Relaxed structures from a DFT study of these cases:
- HfCl4 adsorbed on a full inhibitor layer of benzotriazole (bound by benzotriazole + NH2* → C6H4N3* + NH3; 3.4 per nm²) on amorphous Si3N4 with 4.3 NH2 and 4.3 NH per nm²
- the reaction [C6H4N3]* + HfCl4 → Cl* + [C6H4N3]HfCl3 at a full inhibitor layer of benzotriazole (bound by benzotriazole + NH2* → C6H4N3* + NH3; 3.4 per nm²) on amorphous Si3N4 with 4.3 NH2 and 4.3 NH per nm²
- the reaction N-H* + HfCl4 → N-HfCl3* + HCl at a full inhibitor layer of benzotriazole (bound by benzotriazole + NH2* → C6H4N3* + NH3; 3.4 per nm²) on amorphous Si3N4 with 4.3 NH2 and 4.3 NH per nm²
- HfCl4 adsorbed on a full inhibitor layer of benzotriazole (bound by benzotriazole + NH2* → C6H4N3* + NH3; 3.4 per nm²), less one molecule per cell, on amorphous Si3N4 with 4.3 NH2 and 4.3 NH per nm²
- the reaction [C6H4N3]* + HfCl4 → Cl* + [C6H4N3]HfCl3 at a full inhibitor layer of benzotriazole (bound by benzotriazole + NH2* → C6H4N3* + NH3; 3.4 per nm²), less one molecule per cell, on amorphous Si3N4 with 4.3 NH2 and 4.3 NH per nm²
- the reaction N-H* + HfCl4 → N-HfCl3* + HCl at a full inhibitor layer of benzotriazole (bound by benzotriazole + NH2* → C6H4N3* + NH3; 3.4 per nm²), less one molecule per cell, on amorphous Si3N4 with 4.3 NH2 and 4.3 NH per nm²

They can include metastable forms and reference structures, such as a clean host or a free molecule. Learned potentials proposed many of the starting structures, and made any amorphous part.

A slab (C24Cl4H36HfN54Si31), relaxed in r2SCAN+rVV10 with the first 39 atoms held:
150
Lattice="10.7284 0 0 0.5929 10.8538 0 0 0 30" pbc="T T F"
H 2.188 4.547 6
H 5.754 2.33 6.18
H 10.494 4.261 6.169
H 3.997 7.335 6.398
H 6.981 8.052 6.417
H 3.483 2.948 6.589
H 6.258 10.457 6.727
H 5.228 4.859 6.786
Si 1.007 4.577 6.898
H 1.956 8.568 7.009
H 10.335 1.802 7.178
N 3.734 6.919 7.282
Si 5.192 1.868 7.478
N 3.711 2.662 7.536
N 8.811 6.255 7.483
H 2.967 10.382 7.474
N 5.474 0.144 7.553
H 8.732 0.884 7.606
H 11.187 8.916 7.608
N 0.959 6.191 7.706
Si 7.428 7.49 7.714
N 8.138 0.096 7.828
Si 4.791 5.75 7.882
Si 2.231 7.385 7.867
N 10.335 8.554 8.019
N 1.193 3.546 8.275
Si 10.277 6.88 8.401
N 3.258 10.443 8.433
Si 10.619 2.415 8.501
N 6.178 6.616 8.522
Si 6.697 0.455 8.707
N 6.376 2.136 8.839
Si 2.889 3.427 8.774
Si 9.291 9.658 8.783
Si 8.696 4.95 8.914
N 7.897 8.588 8.904
N 9.094 3.269 8.985
N 3.942 4.813 9.137
N 2.371 7.853 9.543
Si 2.272 0.802 9.611
N 0.552 1.144 9.552
Si 3.481 9.26 9.634
Si 7.487 3.035 9.843
N 9.799 5.96 9.788
N 7.27 4.743 9.885
N 3.078 2.278 10.013
N 4.978 8.633 10.006
Si 6.63 8.927 10.03
Si 6.418 6.201 10.216
N 7.106 10.535 10.336
N 9.649 10.541 10.293
Si 3.936 5.088 10.832
N 3.435 10.57 10.797
Si 10.532 0.267 10.877
Si 1.967 7.076 11.104
N 7.022 7.601 11.098
N 5.006 6.294 11.233
N 2.303 5.34 11.269
N 7.745 2.474 11.477
Si 10.028 5.757 11.453
Si 8.439 10.332 11.488
Si 3.664 2.464 11.637
Si 4.704 7.947 11.63
N 0.979 9.681 11.575
N 4.643 3.812 11.681
N 11.111 7.056 11.749
N 10.517 4.124 11.839
N 3.038 8.012 12.126
N 4.753 1.267 12.198
N 10.481 1.367 12.242
Si 4.383 10.707 12.246
Si 9.414 2.778 12.33
Si 1.438 4.242 12.308
N 8.978 8.855 12.306
Si 10.653 8.586 12.414
Si 6.461 1.699 12.515
N 8.69 6.004 12.485
Si 7.969 7.508 12.481
N 2.208 2.716 12.596
N 5.265 9.285 12.593
H 4.836 4.094 12.65
Si 2.141 9.372 12.835
N 7.406 0.353 12.875
Si 1.266 1.379 13.158
H 8.566 5.363 13.266
N 2.939 10.85 13.288
H 5.77 9.262 13.479
H 7.962 10.693 13.747
N 0.854 8.848 13.845
N 9.02 3.241 13.906
N 1.467 5.088 13.922
N 6.203 2.419 14.18
N 7.275 7.596 14.156
N 2.594 5.668 14.314
H 9.672 3.866 14.374
N 5.246 3.289 14.482
H 8.599 2.587 14.554
N 0.389 5.32 14.674
H 0.892 8.293 14.683
N 7.015 8.765 14.759
N 0.751 1.592 14.868
N 7.178 6.515 14.926
N 6.778 1.802 15.219
N 10.457 0.852 15.3
C 2.236 6.35 15.42
C 0.85 6.126 15.651
N 1.531 2.143 15.795
C 5.181 3.253 15.828
C 6.699 8.419 16.018
C 6.816 7.005 16.127
H 4.042 7.378 16.064
C 2.987 7.208 16.243
C 6.154 2.327 16.289
H 3.58 4.603 16.387
C 10.564 0.927 16.633
C 4.341 3.923 16.733
C 10.907 6.774 16.705
C 0.96 1.741 16.945
H 9.844 6.636 16.866
H 6.195 10.287 17.012
C 6.296 9.213 17.106
C 6.561 6.351 17.344
C 2.316 7.824 17.272
Cl 9.27 3.872 17.432
H 6.672 5.28 17.438
H 9.515 10.577 17.385
C 0.93 7.611 17.498
C 9.76 0.362 17.639
C 6.34 2.079 17.661
H 2.852 8.502 17.925
H 7.105 1.396 18.009
C 4.535 3.669 18.069
C 1.296 2.025 18.277
H 0.452 8.135 18.317
C 6.027 8.548 18.279
C 6.162 7.138 18.396
H 2.172 2.61 18.518
C 5.526 2.764 18.531
H 3.922 4.186 18.799
C 10.088 0.661 18.937
H 5.707 9.111 19.147
C 0.472 1.496 19.255
H 5.949 6.676 19.352
H 5.641 2.616 19.599
Hf 10.003 4.146 19.617
H 9.499 0.259 19.752
Cl 9.085 6.231 20.024
H 0.739 1.625 20.3
Cl 1.461 4.662 20.265
Cl 8.808 2.913 21.183

A slab (C24Cl4H36HfN54Si31), relaxed in r2SCAN+rVV10 with the first 39 atoms held:
150
Lattice="10.7284 0 0 0.5929 10.8538 0 0 0 30" pbc="T T F"
H 2.188 4.547 6
H 5.754 2.33 6.18
H 10.494 4.261 6.169
H 3.997 7.335 6.398
H 6.981 8.052 6.417
H 3.483 2.948 6.589
H 6.258 10.457 6.727
H 5.228 4.859 6.786
Si 1.007 4.577 6.898
H 1.956 8.568 7.009
H 10.335 1.802 7.178
N 3.734 6.919 7.282
Si 5.192 1.868 7.478
N 3.711 2.662 7.536
N 8.811 6.255 7.483
H 2.967 10.382 7.474
N 5.474 0.144 7.553
H 8.732 0.884 7.606
H 11.187 8.916 7.608
N 0.959 6.191 7.706
Si 7.428 7.49 7.714
N 8.138 0.096 7.828
Si 4.791 5.75 7.882
Si 2.231 7.385 7.867
N 10.335 8.554 8.019
N 1.193 3.546 8.275
Si 10.277 6.88 8.401
N 3.258 10.443 8.433
Si 10.619 2.415 8.501
N 6.178 6.616 8.522
Si 6.697 0.455 8.707
N 6.376 2.136 8.839
Si 2.889 3.427 8.774
Si 9.291 9.658 8.783
Si 8.696 4.95 8.914
N 7.897 8.588 8.904
N 9.094 3.269 8.985
N 3.942 4.813 9.137
N 2.371 7.853 9.543
Si 2.272 0.802 9.611
N 0.552 1.144 9.552
Si 3.482 9.26 9.633
Si 7.486 3.034 9.843
N 9.799 5.96 9.788
N 7.27 4.743 9.886
N 3.078 2.278 10.013
N 4.978 8.633 10.008
Si 6.631 8.927 10.03
Si 6.419 6.2 10.216
N 7.107 10.535 10.336
N 9.65 10.539 10.294
Si 3.937 5.088 10.832
N 3.435 10.569 10.798
Si 10.532 0.266 10.878
Si 1.967 7.076 11.105
N 7.025 7.601 11.096
N 5.008 6.293 11.233
N 2.304 5.34 11.271
N 7.745 2.474 11.477
Si 10.028 5.756 11.453
Si 8.44 10.331 11.489
Si 3.664 2.463 11.637
Si 4.704 7.946 11.631
N 0.979 9.681 11.579
N 4.644 3.812 11.682
N 10.518 4.124 11.839
N 11.111 7.055 11.75
N 3.038 8.01 12.128
N 4.753 1.267 12.196
N 10.482 1.367 12.242
Si 4.384 10.706 12.245
Si 9.415 2.777 12.329
Si 1.438 4.241 12.308
N 8.978 8.854 12.31
Si 10.654 8.584 12.416
Si 6.461 1.698 12.515
N 8.689 6.002 12.484
Si 7.969 7.508 12.481
N 2.209 2.716 12.597
N 5.268 9.284 12.593
H 4.835 4.095 12.651
Si 2.142 9.371 12.836
N 7.408 0.353 12.875
Si 1.267 1.379 13.159
H 8.564 5.362 13.264
N 2.941 10.85 13.289
H 5.76 9.258 13.486
H 7.965 10.694 13.748
N 0.857 8.843 13.847
N 9.02 3.24 13.905
N 1.465 5.086 13.925
N 6.202 2.413 14.183
N 7.27 7.59 14.156
N 2.594 5.653 14.331
H 9.671 3.867 14.372
N 5.233 3.267 14.49
H 8.6 2.585 14.553
N 0.382 5.324 14.667
H 0.898 8.281 14.681
N 7.016 8.756 14.769
N 0.751 1.591 14.868
N 7.168 6.502 14.916
N 6.791 1.804 15.219
N 10.459 0.848 15.3
C 2.231 6.333 15.437
C 0.839 6.122 15.652
N 1.535 2.137 15.796
C 5.176 3.231 15.837
C 6.701 8.4 16.026
C 6.809 6.984 16.122
H 4.039 7.337 16.109
C 6.165 2.319 16.292
C 2.98 7.178 16.274
H 3.556 4.554 16.405
C 10.571 0.915 16.633
C 4.332 3.888 16.746
C 10.89 6.771 16.702
H 9.824 6.644 16.848
C 0.97 1.726 16.946
H 6.212 10.26 17.041
C 6.306 9.184 17.123
C 6.555 6.319 17.332
C 2.303 7.794 17.299
Cl 9.277 3.858 17.431
H 6.658 5.246 17.414
H 9.526 10.56 17.385
C 0.913 7.597 17.507
C 9.773 0.343 17.639
C 6.364 2.075 17.662
H 7.141 1.403 18.005
H 2.838 8.463 17.963
C 4.54 3.639 18.081
C 1.312 2 18.278
H 11.159 8.123 18.322
C 6.038 8.508 18.29
C 6.163 7.098 18.393
H 2.191 2.581 18.519
C 5.547 2.75 18.537
H 3.926 4.149 18.815
C 10.108 0.632 18.938
H 5.724 9.065 19.166
C 0.494 1.463 19.257
H 5.949 6.627 19.345
H 5.673 2.607 19.604
Hf 10.014 4.167 19.608
H 9.523 0.224 19.753
Cl 9.085 6.243 20.021
Cl 1.481 4.683 20.217
H 0.764 1.588 20.301
Cl 8.858 2.917 21.187

A slab (C24H36N54Si31), relaxed in r2SCAN+rVV10 with the first 39 atoms held:
145
Lattice="10.7284 0 0 0.5929 10.8538 0 0 0 27.5" pbc="T T F"
H 2.188 4.547 6
H 5.754 2.33 6.18
H 10.494 4.261 6.169
H 3.997 7.335 6.398
H 6.981 8.052 6.417
H 3.483 2.948 6.589
H 6.258 10.457 6.727
H 5.228 4.859 6.786
Si 1.007 4.577 6.898
H 1.956 8.568 7.009
H 10.335 1.802 7.178
N 3.734 6.919 7.282
Si 5.192 1.868 7.478
N 3.711 2.662 7.536
N 8.811 6.255 7.483
H 2.967 10.382 7.474
N 5.474 0.144 7.553
H 8.732 0.884 7.605
H 11.187 8.916 7.608
N 0.959 6.191 7.706
Si 7.428 7.49 7.714
N 8.138 0.096 7.828
Si 4.791 5.75 7.882
Si 2.231 7.385 7.867
N 10.335 8.554 8.019
N 1.193 3.546 8.275
Si 10.277 6.88 8.401
N 3.258 10.443 8.433
Si 10.619 2.415 8.501
N 6.178 6.616 8.522
Si 6.697 0.455 8.707
N 6.376 2.136 8.839
Si 2.889 3.427 8.774
Si 9.291 9.658 8.783
Si 8.696 4.95 8.914
N 7.897 8.588 8.904
N 9.094 3.269 8.985
N 3.942 4.813 9.137
N 2.371 7.853 9.543
Si 2.269 0.802 9.613
N 0.548 1.144 9.557
Si 3.479 9.261 9.635
Si 7.488 3.034 9.843
N 9.801 5.957 9.784
N 7.269 4.742 9.884
N 3.077 2.277 10.012
N 4.976 8.637 10.011
Si 6.629 8.927 10.029
Si 6.418 6.2 10.215
N 7.107 10.534 10.337
N 9.651 10.532 10.3
Si 3.937 5.09 10.831
N 3.428 10.569 10.801
Si 10.534 0.262 10.887
Si 1.964 7.077 11.104
N 7.027 7.6 11.09
N 5.008 6.295 11.233
N 2.305 5.342 11.266
Si 10.027 5.751 11.448
N 7.748 2.469 11.476
Si 8.438 10.325 11.492
Si 3.661 2.465 11.637
Si 4.699 7.947 11.631
N 0.976 9.675 11.585
N 4.646 3.812 11.677
N 11.106 7.055 11.741
N 10.516 4.118 11.832
N 3.035 8.01 12.131
N 4.75 1.266 12.193
Si 4.379 10.706 12.248
N 10.489 1.359 12.257
Si 9.421 2.771 12.333
Si 1.436 4.246 12.303
N 8.971 8.85 12.325
Si 10.65 8.577 12.421
Si 6.459 1.697 12.507
N 8.683 5.995 12.469
Si 7.962 7.5 12.476
N 2.21 2.724 12.596
H 4.83 4.094 12.647
N 5.269 9.283 12.595
Si 2.137 9.37 12.845
N 7.402 0.35 12.877
Si 1.275 1.387 13.184
H 8.568 5.362 13.257
N 2.939 10.848 13.299
H 5.72 9.239 13.509
N 0.854 8.831 13.85
H 7.963 10.699 13.753
N 9.035 3.224 13.912
N 1.429 5.129 13.895
N 7.242 7.531 14.149
N 6.196 2.419 14.171
H 9.671 3.871 14.37
N 2.557 5.645 14.359
N 5.182 3.221 14.48
H 8.595 2.584 14.561
N 0.331 5.356 14.612
H 0.889 8.294 14.699
N 6.968 8.665 14.809
N 0.799 1.708 14.884
N 7.189 6.414 14.871
N 6.813 1.838 15.206
N 10.686 0.866 15.479
C 2.176 6.278 15.488
N 1.274 2.708 15.626
C 0.776 6.087 15.652
C 5.121 3.173 15.825
C 6.846 6.839 16.101
C 6.697 8.254 16.06
C 6.159 2.316 16.279
H 3.983 7.199 16.274
H 3.403 4.364 16.38
C 2.917 7.052 16.397
C 10.593 1.352 16.728
C 4.221 3.757 16.731
C 10.81 6.663 16.731
C 0.679 2.516 16.818
H 9.742 6.519 16.853
C 6.327 8.986 17.202
H 6.202 10.062 17.166
H 6.784 5.045 17.329
C 6.658 6.12 17.294
C 2.221 7.615 17.442
C 6.358 2.067 17.649
C 0.823 7.423 17.606
C 9.865 0.884 17.836
H 9.853 10.842 17.762
H 7.172 1.44 17.988
C 0.748 3.263 18.007
C 4.415 3.485 18.064
H 1.337 4.17 18.067
H 2.749 8.233 18.158
C 6.301 6.851 18.401
H 11.06 7.898 18.447
C 6.133 8.262 18.354
C 5.478 2.663 18.52
H 3.738 3.909 18.796
C 9.961 1.617 18.994
C 10.748 2.797 19.076
H 6.136 6.34 19.342
H 5.844 8.777 19.262
H 5.588 2.498 19.585
H 9.417 1.298 19.876
H 10.767 3.342 20.012

A slab (C24H36N54Si31), relaxed in r2SCAN+rVV10 with the first 39 atoms held:
145
Lattice="10.7284 0 0 0.5929 10.8538 0 0 0 27.5" pbc="T T F"
H 2.188 4.547 6
H 5.754 2.33 6.18
H 10.494 4.261 6.169
H 3.997 7.335 6.398
H 6.981 8.052 6.417
H 3.483 2.948 6.589
H 6.258 10.457 6.727
H 5.228 4.859 6.786
Si 1.007 4.577 6.898
H 1.956 8.568 7.009
H 10.335 1.802 7.178
N 3.734 6.919 7.282
Si 5.192 1.868 7.478
N 3.711 2.662 7.536
N 8.811 6.255 7.483
H 2.967 10.382 7.474
N 5.474 0.144 7.553
H 8.732 0.884 7.605
H 11.187 8.916 7.608
N 0.959 6.191 7.706
Si 7.428 7.49 7.714
N 8.138 0.096 7.828
Si 4.791 5.75 7.882
Si 2.231 7.385 7.867
N 10.335 8.554 8.019
N 1.193 3.546 8.275
Si 10.277 6.88 8.401
N 3.258 10.443 8.433
Si 10.619 2.415 8.501
N 6.178 6.616 8.522
Si 6.697 0.455 8.707
N 6.376 2.136 8.839
Si 2.889 3.427 8.774
Si 9.291 9.658 8.783
Si 8.696 4.95 8.914
N 7.897 8.588 8.904
N 9.094 3.269 8.985
N 3.942 4.813 9.137
N 2.371 7.853 9.543
Si 2.27 0.801 9.611
N 0.549 1.143 9.554
Si 3.481 9.261 9.635
Si 7.486 3.034 9.842
N 9.8 5.96 9.787
N 7.27 4.743 9.886
N 3.078 2.276 10.011
N 4.978 8.635 10.009
Si 6.631 8.927 10.031
Si 6.417 6.2 10.215
N 7.107 10.535 10.337
N 9.65 10.534 10.297
Si 3.936 5.088 10.832
N 3.433 10.57 10.799
Si 10.531 0.266 10.883
Si 1.967 7.076 11.105
N 7.024 7.6 11.096
N 5.007 6.294 11.234
N 2.304 5.34 11.268
N 7.744 2.471 11.473
Si 10.031 5.755 11.452
Si 8.439 10.327 11.491
Si 3.663 2.461 11.634
Si 4.702 7.947 11.631
N 0.976 9.681 11.584
N 4.644 3.81 11.677
N 10.52 4.122 11.835
N 11.111 7.055 11.75
N 3.037 8.013 12.127
N 4.752 1.265 12.196
N 10.482 1.367 12.246
Si 4.38 10.705 12.248
Si 9.415 2.777 12.326
Si 1.441 4.237 12.303
N 8.975 8.851 12.316
Si 10.652 8.582 12.419
Si 6.46 1.695 12.508
N 8.695 6.002 12.484
Si 7.966 7.504 12.481
N 2.21 2.712 12.593
H 4.84 4.089 12.645
N 5.27 9.284 12.594
Si 2.139 9.371 12.842
N 7.403 0.35 12.874
Si 1.266 1.383 13.174
H 8.555 5.348 13.252
N 2.939 10.848 13.294
H 5.735 9.247 13.501
H 7.98 10.707 13.756
N 9.007 3.254 13.895
N 1.478 5.078 13.92
N 0.853 8.839 13.852
N 6.207 2.426 14.17
N 7.268 7.566 14.162
N 2.588 5.701 14.295
H 9.686 3.853 14.362
H 8.602 2.586 14.538
N 5.259 3.304 14.471
N 0.414 5.241 14.705
H 0.897 8.272 14.682
N 6.991 8.718 14.788
N 0.747 1.619 14.872
N 7.263 6.478 14.929
N 6.803 1.832 15.209
N 10.437 0.895 15.293
C 2.227 6.347 15.421
C 0.861 6.05 15.686
N 1.552 2.119 15.814
C 5.223 3.301 15.819
H 3.992 7.465 16.031
C 6.77 8.352 16.062
C 6.954 6.944 16.152
C 2.952 7.235 16.236
C 6.208 2.387 16.28
H 3.617 4.643 16.376
C 10.558 0.925 16.628
C 4.395 3.983 16.724
C 10.915 6.632 16.774
C 0.981 1.696 16.958
H 9.871 6.416 16.97
H 6.266 10.191 17.11
C 6.42 9.122 17.186
C 2.272 7.809 17.284
C 6.825 6.271 17.379
H 9.5 10.571 17.353
H 6.976 5.202 17.451
C 0.909 7.51 17.549
C 9.769 0.317 17.621
C 6.428 2.175 17.652
H 2.781 8.521 17.923
H 7.204 1.504 17.998
C 4.611 3.754 18.061
C 1.359 1.883 18.3
H 11.154 8.007 18.382
C 6.283 8.44 18.372
C 5.621 2.871 18.522
C 6.49 7.038 18.468
H 2.238 2.46 18.554
H 3.999 4.273 18.79
C 10.161 0.507 18.923
C 0.577 1.281 19.256
H 6.01 8.985 19.267
H 6.37 6.563 19.434
H 5.756 2.745 19.59
H 9.592 0.051 19.725
H 0.838 1.39 20.302

A slab (C24H36N54Si31), relaxed in r2SCAN+rVV10 with the first 39 atoms held:
145
Lattice="10.7284 0 0 0.5929 10.8538 0 0 0 27.5" pbc="T T F"
H 2.188 4.547 6
H 5.754 2.33 6.18
H 10.494 4.261 6.169
H 3.997 7.335 6.398
H 6.981 8.052 6.417
H 3.483 2.948 6.589
H 6.258 10.457 6.727
H 5.228 4.859 6.786
Si 1.007 4.577 6.898
H 1.956 8.568 7.009
H 10.335 1.802 7.178
N 3.734 6.919 7.282
Si 5.192 1.868 7.478
N 3.711 2.662 7.536
N 8.811 6.255 7.483
H 2.967 10.382 7.474
N 5.474 0.144 7.553
H 8.732 0.884 7.605
H 11.187 8.916 7.608
N 0.959 6.191 7.706
Si 7.428 7.49 7.714
N 8.138 0.096 7.828
Si 4.791 5.75 7.882
Si 2.231 7.385 7.867
N 10.335 8.554 8.019
N 1.193 3.546 8.275
Si 10.277 6.88 8.401
N 3.258 10.443 8.433
Si 10.619 2.415 8.501
N 6.178 6.616 8.522
Si 6.697 0.455 8.707
N 6.376 2.136 8.839
Si 2.889 3.427 8.774
Si 9.291 9.658 8.783
Si 8.696 4.95 8.914
N 7.897 8.588 8.904
N 9.094 3.269 8.985
N 3.942 4.813 9.137
N 2.371 7.853 9.543
Si 2.27 0.801 9.612
N 0.549 1.146 9.56
Si 3.48 9.261 9.634
Si 7.49 3.034 9.837
N 9.801 5.958 9.788
N 7.27 4.742 9.885
N 3.08 2.274 10.008
N 4.977 8.632 10.006
Si 6.63 8.925 10.033
Si 6.418 6.199 10.216
N 7.107 10.534 10.337
N 9.651 10.535 10.299
Si 3.938 5.087 10.831
N 3.431 10.57 10.8
Si 10.533 0.265 10.888
Si 1.964 7.075 11.105
N 7.029 7.597 11.097
N 5.007 6.295 11.234
N 2.304 5.339 11.267
N 7.755 2.465 11.464
Si 10.027 5.75 11.454
Si 8.439 10.325 11.491
Si 3.668 2.463 11.63
Si 4.695 7.947 11.629
N 0.978 9.675 11.579
N 4.653 3.806 11.661
N 10.517 4.118 11.847
N 11.108 7.052 11.752
N 3.032 8.012 12.128
N 4.751 1.266 12.201
Si 4.382 10.703 12.248
N 10.489 1.357 12.264
Si 9.418 2.769 12.335
Si 1.443 4.24 12.308
N 8.973 8.849 12.316
Si 10.65 8.581 12.417
Si 6.466 1.695 12.488
N 8.686 5.994 12.483
Si 7.966 7.499 12.485
N 2.217 2.716 12.588
H 4.922 4.095 12.613
N 5.267 9.281 12.588
Si 2.136 9.371 12.842
N 7.404 0.351 12.874
Si 1.28 1.384 13.184
H 8.589 5.377 13.287
N 2.941 10.845 13.298
H 5.74 9.239 13.496
H 7.939 10.703 13.751
N 9.003 3.217 13.914
N 1.459 5.108 13.91
N 0.844 8.853 13.851
N 6.245 2.479 14.116
N 7.303 7.566 14.19
N 2.554 5.746 14.301
N 5.604 3.61 14.362
H 9.663 3.835 14.382
H 8.635 2.526 14.553
N 0.386 5.244 14.686
H 0.88 8.305 14.694
N 6.891 8.704 14.762
N 0.827 1.735 14.883
N 7.508 6.548 15.026
N 6.535 1.722 15.179
C 2.172 6.373 15.431
N 10.548 1.091 15.47
N 1.524 2.584 15.641
C 5.452 3.613 15.702
C 0.813 6.044 15.683
H 3.88 7.589 16.032
C 6.793 8.404 16.067
C 6.043 2.43 16.214
H 4.396 5.438 16.156
C 7.193 7.051 16.234
C 2.859 7.29 16.248
C 4.832 4.537 16.551
C 10.567 1.571 16.726
C 0.903 2.511 16.832
C 10.854 6.582 16.784
H 9.82 6.329 16.978
H 6.052 10.215 17.008
C 6.383 9.194 17.154
C 2.166 7.82 17.311
C 7.235 6.462 17.511
C 6.034 2.151 17.592
H 7.537 5.431 17.644
C 0.819 7.463 17.581
H 8.921 0.576 17.73
C 9.725 1.296 17.818
C 4.81 4.241 17.891
H 6.502 1.258 17.988
C 1.139 3.209 18.029
H 2.651 8.548 17.951
H 1.941 3.932 18.101
C 5.407 3.063 18.408
H 11.05 7.915 18.431
C 6.423 8.597 18.391
H 4.342 4.937 18.579
C 6.853 7.254 18.567
C 9.971 1.989 18.978
C 0.298 2.935 19.081
H 6.117 9.16 19.265
H 5.367 2.884 19.476
H 6.864 6.842 19.569
H 9.343 1.819 19.845
H 0.436 3.454 20.022

A slab (C24Cl3H35HfN54Si31), relaxed in r2SCAN+rVV10 with the first 39 atoms held:
148
Lattice="10.7284 0 0 0.5929 10.8538 0 0 0 30" pbc="T T F"
H 2.188 4.547 6
H 5.754 2.33 6.18
H 10.494 4.261 6.169
H 3.997 7.335 6.398
H 6.981 8.052 6.417
H 3.483 2.948 6.589
H 6.258 10.457 6.727
H 5.228 4.859 6.786
Si 1.007 4.577 6.898
H 1.956 8.568 7.009
H 10.335 1.802 7.178
N 3.734 6.919 7.282
Si 5.192 1.868 7.478
N 3.711 2.662 7.536
N 8.811 6.255 7.483
H 2.967 10.382 7.474
N 5.474 0.144 7.553
H 8.732 0.884 7.606
H 11.187 8.916 7.608
N 0.959 6.191 7.706
Si 7.428 7.49 7.714
N 8.138 0.096 7.828
Si 4.791 5.75 7.882
Si 2.231 7.385 7.867
N 10.335 8.554 8.019
N 1.193 3.546 8.275
Si 10.277 6.88 8.401
N 3.258 10.443 8.433
Si 10.619 2.415 8.501
N 6.178 6.616 8.522
Si 6.697 0.455 8.707
N 6.376 2.136 8.839
Si 2.889 3.427 8.774
Si 9.291 9.658 8.783
Si 8.696 4.95 8.914
N 7.897 8.588 8.904
N 9.094 3.269 8.985
N 3.942 4.813 9.137
N 2.371 7.853 9.543
Si 2.272 0.799 9.609
N 0.55 1.148 9.566
Si 3.489 9.255 9.622
Si 7.494 3.035 9.831
N 9.799 5.961 9.8
N 7.271 4.744 9.883
N 3.087 2.27 9.998
N 4.983 8.623 10.001
Si 6.637 8.92 10.043
Si 6.426 6.203 10.223
N 7.107 10.534 10.335
N 9.649 10.54 10.303
Si 3.939 5.093 10.83
N 3.435 10.558 10.784
Si 10.541 0.25 10.884
Si 1.954 7.075 11.106
N 7.048 7.595 11.113
N 5.01 6.297 11.234
N 2.306 5.348 11.286
N 7.763 2.468 11.451
Si 10.004 5.756 11.475
Si 8.433 10.332 11.496
Si 3.671 2.473 11.614
Si 4.687 7.946 11.627
N 0.977 9.649 11.557
N 4.663 3.809 11.652
N 11.105 7.049 11.781
N 10.495 4.121 11.885
N 3.025 7.994 12.133
N 4.739 1.264 12.174
Si 4.396 10.691 12.22
N 10.512 1.334 12.286
Si 1.432 4.271 12.332
N 8.977 8.868 12.334
Si 9.411 2.745 12.35
Si 10.646 8.583 12.429
Si 6.444 1.713 12.455
N 2.211 2.738 12.545
N 8.673 6.009 12.521
Si 7.952 7.523 12.534
H 4.979 4.123 12.582
N 5.273 9.275 12.57
Si 2.144 9.353 12.813
N 7.364 0.362 12.857
Si 1.326 1.393 13.137
N 2.933 10.837 13.24
H 8.688 5.472 13.384
H 5.626 9.175 13.542
H 7.985 10.78 13.771
N 0.85 8.842 13.895
N 6.22 2.579 14.024
N 9.007 3.027 13.961
N 1.417 5.035 13.985
N 5.926 3.851 14.252
N 7.355 7.628 14.268
H 8.661 2.272 14.539
H 9.667 3.63 14.454
N 2.466 5.595 14.578
N 0.393 4.73 14.787
N 6.61 8.608 14.79
N 1.281 1.709 14.948
N 6.431 1.815 15.089
N 8.049 6.915 15.166
N 2.215 2.488 15.437
C 5.966 3.943 15.598
Hf 0.78 9.601 15.745
Cl 9.277 10.485 15.721
N 0.662 0.943 15.869
C 2.1 5.659 15.879
C 0.805 5.093 16.008
H 5.489 5.999 16.045
C 6.301 2.666 16.122
C 6.803 8.525 16.113
Cl 3.154 9.349 16.104
C 7.712 7.463 16.35
C 5.76 5.034 16.448
C 2.213 2.258 16.767
C 2.781 6.118 17.023
H 3.721 6.64 16.95
H 5.629 10.145 16.96
C 1.207 1.313 17.057
C 6.297 9.318 17.158
H 9.961 4.391 17.333
C 10.929 4.874 17.258
C 6.493 2.457 17.497
H 3.806 3.502 17.535
C 8.111 7.14 17.657
Cl 10.996 8.377 17.685
C 3.044 2.774 17.767
C 5.939 4.817 17.795
H 8.807 6.336 17.845
H 6.775 1.482 17.876
C 2.184 5.893 18.237
C 6.32 3.552 18.311
C 0.961 0.88 18.366
C 0.922 5.258 18.359
C 6.709 8.989 18.424
H 5.797 5.639 18.485
H 0.181 0.167 18.602
C 7.6 7.91 18.669
C 2.823 2.316 19.043
H 2.684 6.227 19.139
C 1.79 1.396 19.338
H 6.353 9.571 19.266
H 6.464 3.452 19.381
H 0.517 5.092 19.351
H 7.897 7.706 19.691
H 3.445 2.68 19.852
H 1.648 1.084 20.365
